Relaxed structures: Fm-3m GeTe(111) on C2/m AlNbO4(001)

6 cells of GeTe(111) on 4 of AlNbO4(001), with [1-21] along [010]; the film is strained by +3.1% and −4.0% in the plane and +0.6% along its normal. The learned potential PET-MAD placed the film on the substrate, for up to three pairs of terminations. DFT then relaxed up to 6 Å on each side of the interface, with the rest of the substrate held and the rest of the film rigid, and the same atoms of each slab alone.

The interface (24 Al, 42 Ge, 24 Nb, 96 O and 42 Te atoms), relaxed in r2SCAN+rVV10:
228
Lattice="-7.5097 0 0 0 -12.1071 0 0 0 57.6" pbc="T T F"
O -5.633 -10.065 7.291
O -1.878 -10.065 7.291
O -3.756 -4.011 7.291
O -0.001 -4.011 7.291
O -3.755 -7.833 7.424
O 0 -7.833 7.424
O -5.632 -1.78 7.424
O -1.877 -1.78 7.424
O -5.632 -6.278 7.547
O -1.877 -6.278 7.547
O -3.755 -0.225 7.547
O 0 -0.225 7.547
Al -5.632 -8.267 7.671
Al -1.877 -8.267 7.671
Al -3.754 -2.213 7.671
Al 0.001 -2.213 7.671
Nb -5.633 -11.804 7.938
Nb -1.878 -11.804 7.938
Nb -3.755 -5.75 7.938
Nb -0.001 -5.75 7.938
O -5.633 -8.369 9.461
O -1.879 -8.369 9.461
O -3.756 -2.315 9.461
O -0.001 -2.315 9.461
O -5.634 -11.671 9.726
O -1.879 -11.671 9.726
O -3.756 -5.618 9.726
O -0.001 -5.618 9.726
Nb -5.635 -8.224 11.244
Nb -1.88 -8.224 11.244
Nb -3.758 -2.171 11.244
Nb -0.003 -2.171 11.244
O -3.756 -7.699 11.442
O -0.002 -7.699 11.442
O -5.634 -1.645 11.442
O -1.879 -1.645 11.442
Al -5.632 -11.816 11.577
Al -1.877 -11.816 11.577
Al -3.755 -5.762 11.577
Al 0 -5.762 11.577
O -5.633 -9.992 11.832
O -1.879 -9.992 11.832
O -5.632 -6.107 11.8
O -1.877 -6.107 11.8
O -3.756 -3.939 11.832
O -0.001 -3.939 11.832
O -3.754 -0.053 11.8
O 0.001 -0.053 11.8
O -5.632 -8.058 13.527
O -1.877 -8.058 13.527
O -3.755 -2.005 13.527
O 0 -2.005 13.527
O -5.632 -11.934 13.558
O -1.877 -11.934 13.558
O -3.755 -5.881 13.558
O 0 -5.881 13.558
Al -5.632 -6.231 13.768
Al -1.877 -6.231 13.768
Al -3.755 -0.178 13.768
Al 0 -0.178 13.768
O -3.755 -10.35 13.936
O 0 -10.35 13.936
O -5.632 -4.296 13.936
O -1.877 -4.296 13.936
Nb -5.632 -9.824 14.143
Nb -1.877 -9.824 14.143
Nb -3.755 -3.77 14.143
Nb 0 -3.77 14.143
O -5.632 -6.386 15.595
O -1.877 -6.386 15.595
O -3.755 -0.332 15.595
O 0 -0.332 15.595
O -5.632 -9.683 15.93
O -1.877 -9.683 15.93
O -3.755 -3.629 15.93
O 0 -3.629 15.93
Nb -5.632 -6.245 17.382
Nb -1.877 -6.245 17.382
Nb -3.755 -0.191 17.382
Nb 0 -0.191 17.382
O -5.632 -11.773 17.589
O -1.877 -11.773 17.589
O -3.755 -5.719 17.589
O 0 -5.719 17.589
Al -5.632 -9.837 17.757
Al -1.877 -9.837 17.757
Al -3.755 -3.784 17.757
Al 0 -3.784 17.757
O -3.755 -10.188 17.967
O 0 -10.188 17.967
O -5.632 -8.01 17.998
O -1.877 -8.01 17.998
O -5.632 -4.134 17.967
O -1.877 -4.134 17.967
O -3.755 -1.957 17.998
O 0 -1.957 17.998
O -5.633 -9.959 19.727
O -1.879 -9.957 19.728
O -5.63 -6.074 19.676
O -1.88 -6.074 19.682
O -3.756 -3.906 19.722
O -0.001 -3.909 19.728
O -3.754 -0.019 19.686
O -0.002 -0.021 19.701
Al -5.632 -4.252 19.941
Al -1.88 -4.253 19.95
Al -3.755 -10.306 19.956
Al -0.002 -10.305 19.959
O -3.755 -8.373 20.086
O -0.002 -8.363 20.075
O -5.633 -2.319 20.08
O -1.88 -2.322 20.084
Nb -5.634 -7.845 20.273
Nb -1.878 -7.844 20.283
Nb -3.756 -1.793 20.277
Nb -0.002 -1.797 20.294
O -3.757 -10.451 21.806
O -0.01 -10.404 21.8
O -5.623 -4.404 21.779
O -1.898 -4.413 21.797
O -5.634 -7.693 22.053
O -1.884 -7.685 22.064
O -3.76 -1.653 22.059
O -0.008 -1.705 22.076
Nb -3.764 -10.32 23.595
Nb -0.008 -10.304 23.602
Nb -5.631 -4.263 23.563
Nb -1.898 -4.266 23.583
Al -5.621 -7.804 23.843
O -5.637 -9.771 23.949
Al -1.904 -7.807 23.859
Al -3.769 -1.758 23.855
Al -0.007 -1.781 23.894
O -1.891 -9.767 23.961
O -3.766 -3.756 23.979
O -0.01 -3.784 23.961
O -0.002 -12.069 24.148
O -3.766 -8.226 24.098
O -0.002 -8.182 24.105
O -5.628 -2.203 24.061
O -1.907 -2.203 24.075
O -3.764 -12.063 24.239
O -5.631 -6.004 24.229
O -1.898 -6.009 24.27
Ge -0.083 -6.071 26.435
Ge -0.099 -10.105 26.62
Ge -0.092 -1.977 26.622
Te -1.446 -8.063 27.803
Te -1.433 -4.029 27.795
Te -5.207 -10.082 27.86
Te -5.184 -6.057 27.854
Te -5.207 -2.017 27.87
Te -1.441 0.001 27.888
Ge -6.402 -12.105 29.436
Ge -6.412 -8.034 29.384
Ge -6.418 -4.071 29.377
Ge -2.678 -10.075 29.882
Ge -2.732 -6.049 29.855
Ge -2.669 -2.038 29.871
Te -4.029 -8.068 31.33
Te -4.027 -4.033 31.335
Te -4.018 0 31.329
Te -0.323 -10.089 31.414
Te -0.33 -6.051 31.399
Te -0.32 -2.015 31.413
Ge -1.607 -12.106 33.085
Ge -5.362 -10.088 33.085
Ge -1.607 -8.07 33.085
Ge -5.362 -6.052 33.085
Ge -1.607 -4.034 33.085
Ge -5.362 -2.017 33.085
Te -6.614 -12.106 34.812
Te -2.859 -10.088 34.812
Te -6.614 -8.07 34.812
Te -2.859 -6.052 34.812
Te -6.614 -4.034 34.812
Te -2.859 -2.017 34.812
Ge -4.111 -12.106 36.539
Ge -0.356 -10.088 36.539
Ge -4.111 -8.07 36.539
Ge -0.356 -6.052 36.539
Ge -4.111 -4.034 36.539
Ge -0.356 -2.017 36.539
Te -1.607 -12.106 38.265
Te -5.362 -10.088 38.265
Te -1.607 -8.07 38.265
Te -5.362 -6.052 38.265
Te -1.607 -4.034 38.265
Te -5.362 -2.017 38.265
Ge -6.614 -12.106 39.992
Ge -2.859 -10.088 39.992
Ge -6.614 -8.07 39.992
Ge -2.859 -6.052 39.992
Ge -6.614 -4.034 39.992
Ge -2.859 -2.017 39.992
Te -4.111 -12.106 41.719
Te -0.356 -10.088 41.719
Te -4.111 -8.07 41.719
Te -0.356 -6.052 41.719
Te -4.111 -4.034 41.719
Te -0.356 -2.017 41.719
Ge -1.607 -12.106 43.445
Ge -5.362 -10.088 43.445
Ge -1.607 -8.07 43.445
Ge -5.362 -6.052 43.445
Ge -1.607 -4.034 43.445
Ge -5.362 -2.017 43.445
Te -2.874 -10.087 45.11
Te -2.874 -6.051 45.11
Te -2.874 -2.016 45.11
Te -6.725 -12.106 45.242
Te -6.725 -8.07 45.242
Te -6.725 -4.034 45.242
Ge -0.563 -10.09 46.701
Ge -0.563 -6.054 46.701
Ge -0.563 -2.018 46.701
Ge -4.307 -12.105 47.26
Ge -4.307 -8.069 47.26
Ge -4.307 -4.033 47.26
Te -5.477 -10.087 48.799
Te -5.477 -6.051 48.799
Te -5.477 -2.015 48.799
Te -1.845 -12.102 48.878
Te -1.845 -8.066 48.878
Te -1.845 -4.03 48.878
Ge -3.114 -10.084 50.259
Ge -3.114 -6.048 50.259
Ge -3.114 -2.012 50.259

The strained slab of Fm-3m GeTe(111) alone (42 Ge and 42 Te atoms), relaxed in r2SCAN+rVV10:
84
Lattice="-7.5097 0 0 0 -12.1071 0 0 0 38.4" pbc="T T F"
Ge -0.175 -10.099 7.424
Ge -0.175 -6.063 7.425
Ge -0.175 -2.028 7.425
Te -5.306 -10.1 8.786
Te -1.482 -8.081 8.773
Te -5.306 -6.063 8.787
Te -1.482 -4.045 8.774
Te -5.305 -2.027 8.786
Te -1.482 -0.01 8.773
Ge -6.491 -8.081 10.331
Ge -6.492 -4.044 10.331
Ge -6.492 -0.01 10.331
Ge -2.754 -10.1 10.816
Ge -2.753 -6.064 10.816
Ge -2.753 -2.028 10.816
Te -4.101 -8.082 12.275
Te -4.101 -4.046 12.275
Te -4.101 -0.01 12.275
Te -0.39 -10.1 12.357
Te -0.39 -6.064 12.357
Te -0.39 -2.028 12.357
Ge -5.431 -10.1 14.027
Ge -1.677 -8.082 14.027
Ge -5.431 -6.065 14.027
Ge -1.677 -4.047 14.027
Ge -5.431 -2.029 14.027
Ge -1.677 -0.011 14.027
Te -2.928 -10.1 15.753
Te -6.683 -8.082 15.753
Te -2.928 -6.065 15.753
Te -6.683 -4.047 15.753
Te -2.928 -2.029 15.753
Te -6.683 -0.011 15.753
Ge -0.425 -10.1 17.48
Ge -4.18 -8.082 17.48
Ge -0.425 -6.065 17.48
Ge -4.18 -4.047 17.48
Ge -0.425 -2.029 17.48
Ge -4.18 -0.011 17.48
Te -5.431 -10.1 19.207
Te -1.677 -8.082 19.207
Te -5.431 -6.065 19.207
Te -1.677 -4.047 19.207
Te -5.431 -2.029 19.207
Te -1.677 -0.011 19.207
Ge -2.928 -10.1 20.934
Ge -6.683 -8.082 20.934
Ge -2.928 -6.065 20.934
Ge -6.683 -4.047 20.934
Ge -2.928 -2.029 20.934
Ge -6.683 -0.011 20.934
Te -0.425 -10.1 22.66
Te -4.18 -8.082 22.66
Te -0.425 -6.065 22.66
Te -4.18 -4.047 22.66
Te -0.425 -2.029 22.66
Te -4.18 -0.011 22.66
Ge -5.431 -10.1 24.387
Ge -1.677 -8.082 24.387
Ge -5.431 -6.065 24.387
Ge -1.677 -4.047 24.387
Ge -5.431 -2.029 24.387
Ge -1.677 -0.011 24.387
Te -2.943 -10.099 26.052
Te -2.943 -6.064 26.052
Te -2.943 -2.028 26.052
Te -6.795 -8.082 26.183
Te -6.795 -4.047 26.183
Te -6.795 -0.011 26.183
Ge -0.632 -10.102 27.643
Ge -0.632 -6.066 27.643
Ge -0.632 -2.031 27.643
Ge -4.377 -8.081 28.202
Ge -4.377 -4.045 28.202
Ge -4.377 -0.01 28.202
Te -5.546 -10.099 29.74
Te -5.546 -6.063 29.74
Te -5.546 -2.028 29.74
Te -1.914 -8.078 29.82
Te -1.914 -4.043 29.82
Te -1.914 -0.007 29.82
Ge -3.183 -10.096 31.2
Ge -3.183 -6.061 31.2
Ge -3.183 -2.025 31.2
